Relaxed structures: P63mc CdS(11-20) on Immm LiC(112)

2 cells of CdS(11-20) on 4 of LiC(112), with [0001] along [3-1-1]; the film is strained by +1.4% and −4.6% in the plane and +1.8% along its normal. The learned potential PET-MAD placed the film on the substrate, for up to three pairs of terminations. DFT then relaxed up to 6 Å on each side of the interface, with the rest of the substrate held and the rest of the film rigid, and the same atoms of each slab alone.

The interface (80 C, 36 Cd, 80 Li and 36 S atoms), relaxed in r2SCAN+rVV10:
232
Lattice="-2.725 5.8591 0 -13.3229 -5.8591 0 0 0 50.4" pbc="T T F"
C -13.351 -2.676 6.721
C -9.338 -2.676 6.721
C -8.052 3.183 6.721
C -4.04 3.183 6.721
Li -11.23 -3.574 6.865
Li -9.943 2.285 6.865
Li -5.931 2.285 6.865
Li -1.92 2.285 6.865
Li -14.63 -0.932 6.99
Li -10.618 -0.932 6.99
Li -6.606 -0.932 6.99
Li -2.594 -0.932 6.99
C -12.557 -1.785 7.088
C -8.545 -1.785 7.088
C -4.533 -1.785 7.088
C -3.246 4.074 7.088
C -14.44 0.654 8.475
C -10.428 0.654 8.475
C -6.416 0.654 8.475
C -2.404 0.654 8.475
Li -13.098 -3.311 8.85
Li -9.086 -3.311 8.85
Li -12.368 -0.384 8.751
Li -8.356 -0.384 8.751
Li -4.344 -0.384 8.751
Li -7.799 2.548 8.85
Li -3.787 2.548 8.85
Li -3.057 5.475 8.751
C -11.019 -4.37 9.087
C -9.732 1.489 9.087
C -5.72 1.489 9.087
C -1.708 1.489 9.087
C -12.872 -1.884 10.527
C -8.86 -1.884 10.527
C -4.848 -1.884 10.527
C -3.561 3.975 10.527
Li -10.775 -2.937 10.733
Li -6.763 -2.937 10.733
Li -5.476 2.922 10.733
Li -1.464 2.922 10.733
Li -14.207 0.016 10.803
Li -10.195 0.016 10.803
Li -6.183 0.016 10.803
Li -2.171 0.016 10.803
C -12.112 -1.021 11.011
C -8.1 -1.021 11.011
C -4.088 -1.021 11.011
C -2.801 4.838 11.011
C -11.26 -4.423 12.466
C -9.973 1.436 12.466
C -5.961 1.436 12.466
C -1.949 1.436 12.466
Li -13.174 -5.465 12.678
Li -11.887 0.394 12.678
Li -7.875 0.394 12.678
Li -3.863 0.394 12.678
Li -12.607 -2.518 12.763
Li -8.595 -2.518 12.763
Li -7.309 3.341 12.763
Li -3.297 3.341 12.763
C -10.509 -3.56 12.974
C -9.223 2.299 12.974
C -5.211 2.299 12.974
C -1.199 2.299 12.974
C -12.386 -1.105 14.42
C -8.374 -1.105 14.42
C -4.362 -1.105 14.42
C -3.075 4.754 14.42
Li -14.3 -2.146 14.632
Li -10.289 -2.146 14.632
Li -6.277 -2.146 14.632
Li -4.989 3.713 14.632
Li -13.734 0.8 14.716
Li -9.722 0.8 14.716
Li -5.71 0.8 14.716
Li -1.698 0.8 14.716
C -15.648 -0.242 14.928
C -11.636 -0.242 14.928
C -7.624 -0.242 14.928
C -3.612 -0.242 14.928
C -10.788 -3.646 16.374
C -9.501 2.213 16.374
C -5.489 2.213 16.374
C -1.477 2.213 16.374
Li -12.702 -4.687 16.585
Li -11.415 1.172 16.585
Li -7.403 1.172 16.585
Li -3.391 1.172 16.585
Li -12.135 -1.741 16.67
Li -8.123 -1.741 16.67
Li -4.111 -1.741 16.67
Li -2.824 4.118 16.67
C -14.049 -2.782 16.882
C -10.037 -2.782 16.882
C -8.75 3.077 16.882
C -4.738 3.077 16.882
C -11.914 -0.327 18.327
C -7.902 -0.327 18.327
C -3.89 -0.327 18.327
C -2.603 5.532 18.327
Li -13.828 -1.369 18.539
Li -9.816 -1.369 18.539
Li -5.804 -1.369 18.539
Li -4.517 4.49 18.539
Li -10.536 -4.282 18.624
Li -9.249 1.577 18.624
Li -5.237 1.577 18.624
Li -1.225 1.577 18.624
C -12.45 -5.323 18.836
C -11.163 0.536 18.836
C -7.151 0.536 18.836
C -3.139 0.536 18.836
C -14.329 -2.936 20.313
C -10.312 -2.846 20.253
C -9.041 3.022 20.296
C -5.012 2.983 20.347
Li -10.957 1.995 20.436
Li -12.197 -3.942 20.495
Li -11.657 -0.958 20.498
Li -6.945 1.969 20.532
Li -3.641 -0.969 20.639
Li -7.658 -0.911 20.594
Li -2.91 1.899 20.564
Li -2.332 4.872 20.581
C -13.533 -2.049 20.686
C -9.581 -1.948 20.722
C -5.596 -1.972 20.841
C -4.244 3.832 20.851
C -11.473 0.546 22.107
Li -13.336 -0.598 22.196
C -12.575 -5.432 22.252
Li -9.472 -0.464 22.327
C -3.406 0.407 22.336
C -7.529 0.532 22.282
Li -10.028 -3.345 22.456
Li -5.374 -0.535 22.525
Li -3.92 5.257 22.497
Li -13.942 -3.61 22.565
Li -8.88 2.455 22.611
C -10.822 1.403 22.743
Li -4.748 2.335 22.72
C -2.555 1.168 22.846
C -6.764 1.353 22.836
C -11.783 -4.671 22.853
C -13.185 -1.876 23.874
C -9.871 -1.79 24.062
Li -11.718 -0.357 24.088
C -6.155 -1.953 24.311
C -3.626 4.06 24.325
Li -8.054 -2.956 24.434
Li -15.041 -0.76 24.432
Li -7.553 -0.143 24.425
Li -11.428 -3.267 24.474
Li -3.212 -0.438 24.643
C -13.472 -2.797 24.662
C -5.125 -1.332 24.667
Li -2.334 2.299 24.665
C -4.679 3.466 24.658
Li -6.617 2.61 24.776
C -9.847 -0.891 24.924
S -2.291 0.745 26.58
S -7.339 1.092 26.576
Cd -9.826 0.545 26.696
S -8.262 -3.069 26.831
Cd -6.426 -1.328 26.8
Cd -13.727 -3.419 26.881
S -14.688 -1.045 26.852
Cd -3.818 4.366 26.854
S -12.032 -3.841 28.706
Cd -9.849 -2.548 28.716
S -10.979 -0.267 28.813
Cd -3.385 0.664 28.833
Cd -6.873 2.307 28.758
S -4.442 2.961 28.831
S -5.113 -1.19 28.898
Cd -13.532 -0.241 28.879
Cd -13.276 -3.732 30.908
S -8.569 -2.627 30.904
S -14.397 -1.461 30.912
Cd -6.64 -1.014 30.905
S -1.912 0.509 30.885
Cd -10.168 0.962 30.857
S -7.673 1.299 30.92
Cd -3.583 4.071 30.928
S -11.897 -3.982 33.007
Cd -9.944 -2.364 33.007
S -5.236 -1.053 33.007
Cd -13.526 -0.411 33.004
S -11.026 -0.068 33.004
Cd -3.283 0.565 33.007
Cd -6.865 2.518 33.004
S -4.364 2.861 33.004
Cd -13.275 -3.829 35.119
S -8.566 -2.517 35.119
S -14.357 -1.533 35.116
Cd -6.614 -0.899 35.119
S -1.905 0.412 35.119
Cd -10.196 1.054 35.117
S -7.695 1.397 35.116
Cd -3.534 3.983 35.117
S -11.897 -3.982 37.231
Cd -9.944 -2.364 37.231
S -5.236 -1.053 37.231
Cd -13.526 -0.411 37.229
S -11.026 -0.068 37.229
Cd -3.283 0.565 37.231
Cd -6.865 2.518 37.229
S -4.364 2.861 37.229
Cd -13.322 -3.817 39.289
Cd -6.661 -0.888 39.289
Cd -10.185 1.087 39.293
Cd -3.524 4.016 39.293
S -8.6 -2.505 39.369
S -14.346 -1.498 39.365
S -1.938 0.424 39.369
S -7.684 1.431 39.365
S -11.937 -3.979 41.401
S -5.276 -1.05 41.401
S -11.003 -0.05 41.402
S -4.342 2.88 41.402
Cd -9.971 -2.377 41.534
Cd -13.517 -0.396 41.528
Cd -3.31 0.552 41.534
Cd -6.856 2.534 41.528
Cd -13.783 -3.718 43.06
Cd -7.121 -0.788 43.06
Cd -9.95 1.481 43.071
Cd -3.289 4.411 43.071
S -8.717 -2.531 43.692
S -14.25 -1.398 43.7
S -2.056 0.399 43.692
S -7.589 1.532 43.7

The strained slab of P63mc CdS(11-20) alone (36 Cd and 36 S atoms), relaxed in r2SCAN+rVV10:
72
Lattice="-2.725 5.8591 0 -13.3229 -5.8591 0 0 0 30.24" pbc="T T F"
S -8.713 -2.503 6.547
S -14.244 -1.363 6.538
S -2.051 0.427 6.547
S -7.582 1.567 6.538
Cd -13.781 -3.684 7.171
Cd -7.119 -0.755 7.171
Cd -9.942 1.516 7.174
Cd -3.281 4.445 7.174
Cd -9.964 -2.351 8.706
Cd -13.506 -0.363 8.71
Cd -3.302 0.578 8.706
Cd -6.845 2.567 8.71
S -11.935 -3.948 8.834
S -5.274 -1.019 8.834
S -10.994 -0.021 8.836
S -4.332 2.908 8.836
Cd -13.315 -3.795 10.948
S -8.594 -2.481 10.873
S -14.339 -1.473 10.868
Cd -6.653 -0.866 10.948
S -1.933 0.449 10.873
Cd -10.178 1.11 10.948
S -7.678 1.456 10.868
Cd -3.516 4.039 10.948
S -11.895 -3.963 13.009
Cd -9.942 -2.345 13.009
S -5.233 -1.034 13.009
Cd -13.524 -0.392 13.006
S -11.023 -0.049 13.006
Cd -3.28 0.584 13.009
Cd -6.862 2.537 13.006
S -4.362 2.88 13.006
Cd -13.273 -3.81 15.121
S -8.564 -2.498 15.121
S -14.354 -1.514 15.118
Cd -6.611 -0.88 15.121
S -1.902 0.431 15.121
Cd -10.193 1.073 15.118
S -7.693 1.416 15.118
Cd -3.532 4.002 15.118
S -11.895 -3.963 17.233
Cd -9.942 -2.345 17.233
S -5.233 -1.034 17.233
Cd -13.524 -0.392 17.231
S -11.023 -0.049 17.23
Cd -3.28 0.584 17.233
Cd -6.862 2.537 17.231
S -4.362 2.88 17.23
Cd -13.319 -3.799 19.29
Cd -6.658 -0.869 19.29
Cd -10.183 1.106 19.295
Cd -3.521 4.035 19.295
S -8.597 -2.486 19.37
S -14.343 -1.479 19.366
S -1.936 0.443 19.37
S -7.682 1.45 19.366
S -11.935 -3.96 21.403
S -5.273 -1.031 21.403
S -11 -0.031 21.404
S -4.339 2.899 21.404
Cd -9.969 -2.359 21.536
Cd -13.514 -0.377 21.53
Cd -3.307 0.571 21.536
Cd -6.853 2.553 21.53
Cd -13.78 -3.699 23.062
Cd -7.119 -0.77 23.062
Cd -9.948 1.5 23.072
Cd -3.286 4.43 23.072
S -8.715 -2.512 23.694
S -14.248 -1.379 23.702
S -2.053 0.418 23.694
S -7.586 1.551 23.702
